Relaxed crystal structures

Mg6Nb5O17(PO4) (Pc), relaxed in r2SCANh:
{"group": "Pc", "cell": {"a": 9.23, "b": 8.645, "c": 10.906, "beta": 100.75}, "sites": [["Mg", "2a", 0, 0.0421, 0], ["Mg", "2a", 0.0342, 0.4387, 0.991], ["Mg", "2a", 0.3073, 0.0763, 0.6448], ["Mg", "2a", 0.3514, 0.4302, 0.6546], ["Mg", "2a", 0.6691, 0.4374, 0.3175], ["Mg", "2a", 0.7095, 0.073, 0.328], ["Nb", "2a", 0.3007, 0.2367, 0.9348], ["Nb", "2a", 0.3835, 0.2454, 0.3635], ["Nb", "2a", 0.6476, 0.2462, 0.6071], ["Nb", "2a", 0.6998, 0.233, 0.0365], ["Nb", "2a", 0.9743, 0.2712, 0.2744], ["P", "2a", 0.0293, 0.2689, 0.6904], ["O", "2a", 0.0612, 0.2689, 0.835], ["O", "2a", 0.0808, 0.1172, 0.6383], ["O", "2a", 0.0978, 0.4095, 0.6373], ["O", "2a", 0.1768, 0.2864, 0.3337], ["O", "2a", 0.2169, 0.0663, 0.9996], ["O", "2a", 0.2613, 0.4182, 0.0124], ["O", "2a", 0.3342, 0.252, 0.7738], ["O", "2a", 0.3923, 0.073, 0.2744], ["O", "2a", 0.405, 0.2327, 0.5449], ["O", "2a", 0.4336, 0.4184, 0.287], ["O", "2a", 0.4966, 0.1905, 0.0148], ["O", "2a", 0.596, 0.4256, 0.671], ["O", "2a", 0.6248, 0.2383, 0.4265], ["O", "2a", 0.636, 0.0785, 0.7009], ["O", "2a", 0.7069, 0.4043, 0.948], ["O", "2a", 0.7319, 0.259, 0.2126], ["O", "2a", 0.7744, 0.0554, 0.978], ["O", "2a", 0.8607, 0.2792, 0.6449], ["O", "2a", 0.9136, 0.435, 0.3588], ["O", "2a", 0.938, 0.0887, 0.3465], ["O", "2a", 0.9626, 0.2627, 0.0941]]}

Mg6Nb5O17(PO4) (P1), relaxed in r2SCANh:
{"group": "P1", "cell": {"a": 6.807, "b": 6.926, "c": 9.225, "alpha": 100.97, "beta": 96.72, "gamma": 73.66}, "sites": [["Mg", "1a", 0.725, 0.318, 0.033], ["Mg", "1a", 0.3027, 0.6829, 0.0031], ["Mg", "1a", 0.0158, 0.652, 0.7097], ["Mg", "1a", 0.6398, 0.006, 0.6728], ["Mg", "1a", 0.3589, 0.9605, 0.3708], ["Mg", "1a", 0.9949, 0.3208, 0.331], ["P", "1a", 0.207, 0.1915, 0.0088], ["Nb", "1a", 0.5516, 0.5302, 0.6955], ["Nb", "1a", 0.8887, 0.8494, 0.3732], ["Nb", "1a", 0.732, 0.8268, 0.9764], ["Nb", "1a", 0.4112, 0.4569, 0.2967], ["Nb", "1a", 0.0676, 0.1494, 0.6378], ["O", "1a", 0.1038, 0.2243, 0.8518], ["O", "1a", 0.4519, 0.5684, 0.5017], ["O", "1a", 0.7612, 0.9012, 0.1824], ["O", "1a", 0.3275, 0.3547, 0.0594], ["O", "1a", 0.7007, 0.7305, 0.7349], ["O", "1a", 0.0406, 0.0513, 0.4004], ["O", "1a", 0.6234, 0.5827, 0.9544], ["O", "1a", 0.3217, 0.236, 0.3259], ["O", "1a", 0.9717, 0.8996, 0.6138], ["O", "1a", 0.0223, 0.2336, 0.1017], ["O", "1a", 0.3434, 0.9736, 0.0023], ["O", "1a", 0.3058, 0.5768, 0.7737], ["O", "1a", 0.71, 0.2665, 0.6773], ["O", "1a", 0.6444, 0.8827, 0.4491], ["O", "1a", 0.0428, 0.5895, 0.3367], ["O", "1a", 0.6754, 0.0732, 0.9067], ["O", "1a", 0.0016, 0.7214, 0.9433], ["O", "1a", 0.3343, 0.7125, 0.2253], ["O", "1a", 0.6828, 0.3649, 0.2523], ["O", "1a", -0.0061, 0.3991, 0.5728], ["O", "1a", 0.3391, 0.0536, 0.6163]]}
